Relaxed crystal structures

CaCu16Cd7Sn8S32 (I-42m), relaxed in r2SCANh:
{"group": "I-42m", "cell": {"a": 11.272, "c": 21.489}, "sites": [["Ca", "2a", 0, 0, 0], ["Cu", "16j", 0.0008, 0.2495, 0.3741], ["Cu", "16j", 0.0015, 0.2516, 0.8754], ["Cd", "2b", 0, 0, 0.5], ["Cd", "4c", 0, 0.5, 0], ["Cd", "8i", 0.2496, 0.2496, 0.7491], ["Sn", "4d", 0, 0.5, 0.25], ["Sn", "4e", 0, 0, 0.249], ["Sn", "8i", 0.2461, 0.2461, 0.501], ["S", "8i", 0.1203, 0.1203, 0.3179], ["S", "8i", 0.1206, 0.1206, 0.8197], ["S", "8i", 0.127, 0.127, 0.5703], ["S", "8i", 0.1375, 0.1375, 0.0719], ["S", "16j", 0.1193, 0.3802, 0.6809], ["S", "16j", 0.1292, 0.3687, 0.4313]]}

BaCu16Cd7Sn8S32 (I-42m), relaxed in r2SCANh:
{"group": "I-42m", "cell": {"a": 11.342, "c": 21.435}, "sites": [["Ba", "2a", 0, 0, 0], ["Cu", "16j", 0.0025, 0.2485, 0.3735], ["Cu", "16j", 0.0032, 0.2549, 0.875], ["Cd", "2b", 0, 0, 0.5], ["Cd", "4c", 0, 0.5, 0], ["Cd", "8i", 0.2487, 0.2487, 0.7479], ["Sn", "4d", 0, 0.5, 0.25], ["Sn", "4e", 0, 0, 0.2479], ["Sn", "8i", 0.2419, 0.2419, 0.5026], ["S", "8i", 0.1207, 0.1207, 0.3162], ["S", "8i", 0.1207, 0.1207, 0.8207], ["S", "8i", 0.1234, 0.1234, 0.5716], ["S", "8i", 0.1499, 0.1499, 0.0791], ["S", "16j", 0.1169, 0.3797, 0.681], ["S", "16j", 0.1293, 0.3672, 0.4321]]}

Cu16Cd7NiSn8S32 (Fmm2), relaxed in r2SCANh:
{"group": "Fmm2", "cell": {"a": 15.742, "b": 15.81, "c": 21.56}, "sites": [["Cu", "16e", 0.1216, 0.1241, 0], ["Cu", "16e", 0.1238, 0.1202, 0.2453], ["Cu", "16e", 0.1249, 0.1262, 0.498], ["Cu", "16e", 0.1263, 0.1247, 0.7476], ["Cd", "4a", 0, 0, 0.6242], ["Cd", "8b", 0.25, 0.25, 0.1232], ["Cd", "8c", 0, 0.2498, 0.8724], ["Cd", "8d", 0.2498, 0, 0.3735], ["Ni", "4a", 0, 0, 0.1171], ["Sn", "4a", 0, 0, 0.3732], ["Sn", "4a", 0, 0, 0.872], ["Sn", "8b", 0.25, 0.25, 0.3722], ["Sn", "8c", 0, 0.2489, 0.1237], ["Sn", "8d", 0.2448, 0, 0.1221], ["S", "8c", 0, 0.1201, 0.3042], ["S", "8c", 0, 0.1202, 0.8028], ["S", "8c", 0, 0.1233, 0.0596], ["S", "8c", 0, 0.1304, 0.5547], ["S", "8d", 0.1163, 0, 0.1847], ["S", "8d", 0.12, 0, 0.4428], ["S", "8d", 0.1196, 0, 0.9418], ["S", "8d", 0.1339, 0, 0.6913], ["S", "16e", 0.1204, 0.2493, 0.1927], ["S", "16e", 0.1296, 0.2483, 0.9422], ["S", "16e", 0.2479, 0.1288, 0.3031], ["S", "16e", 0.2494, 0.1208, 0.0536]]}

SrCu16Cd7Sn8S32 (I-42m), relaxed in r2SCANh:
{"group": "I-42m", "cell": {"a": 11.322, "c": 21.412}, "sites": [["Sr", "2a", 0, 0, 0], ["Cu", "16j", 0.0017, 0.249, 0.3738], ["Cu", "16j", 0.0026, 0.2533, 0.8752], ["Cd", "2b", 0, 0, 0.5], ["Cd", "4c", 0, 0.5, 0], ["Cd", "8i", 0.2491, 0.2491, 0.7484], ["Sn", "4d", 0, 0.5, 0.25], ["Sn", "4e", 0, 0, 0.2484], ["Sn", "8i", 0.2438, 0.2438, 0.5019], ["S", "8i", 0.1205, 0.1205, 0.317], ["S", "8i", 0.1208, 0.1208, 0.8202], ["S", "8i", 0.1251, 0.1251, 0.5711], ["S", "8i", 0.1436, 0.1436, 0.0755], ["S", "16j", 0.1181, 0.38, 0.6809], ["S", "16j", 0.1292, 0.3678, 0.4317]]}

Cu16MgCd7Sn8S32 (I-42m), relaxed in r2SCANh:
{"group": "I-42m", "cell": {"a": 11.187, "c": 21.608}, "sites": [["Cu", "16j", 0.0005, 0.2483, 0.1243], ["Cu", "16j", 0.0005, 0.2505, 0.625], ["Mg", "2a", 0, 0, 0], ["Cd", "2b", 0, 0, 0.5], ["Cd", "4c", 0, 0.5, 0], ["Cd", "8i", 0.2498, 0.2498, 0.2501], ["Sn", "4d", 0, 0.5, 0.25], ["Sn", "4e", 0, 0, 0.2502], ["Sn", "8i", 0.2491, 0.2491, 0.9997], ["S", "8i", 0.1201, 0.1201, 0.3194], ["S", "8i", 0.1202, 0.1202, 0.8189], ["S", "8i", 0.1263, 0.1263, 0.0666], ["S", "8i", 0.1306, 0.1306, 0.5689], ["S", "16j", 0.1196, 0.3789, 0.1807], ["S", "16j", 0.1296, 0.3702, 0.9308]]}

Cu16Cd7ZnSn8S32 (I-42m), relaxed in r2SCANh:
{"group": "I-42m", "cell": {"a": 11.122, "c": 21.736}, "sites": [["Cu", "16j", 0.0013, 0.2465, 0.376], ["Cu", "16j", 0.0011, 0.2508, 0.8754], ["Cd", "2a", 0, 0, 0], ["Cd", "4c", 0, 0.5, 0], ["Cd", "8i", 0.2494, 0.2494, 0.2498], ["Zn", "2b", 0, 0, 0.5], ["Sn", "4d", 0, 0.5, 0.25], ["Sn", "4e", 0, 0, 0.2491], ["Sn", "8i", 0.2467, 0.2467, 0.5006], ["S", "8i", 0.1203, 0.1203, 0.1799], ["S", "8i", 0.1202, 0.1202, 0.6815], ["S", "8i", 0.1211, 0.1211, 0.4352], ["S", "8i", 0.132, 0.132, 0.9317], ["S", "16j", 0.1196, 0.378, 0.3195], ["S", "16j", 0.1287, 0.37, 0.5694]]}
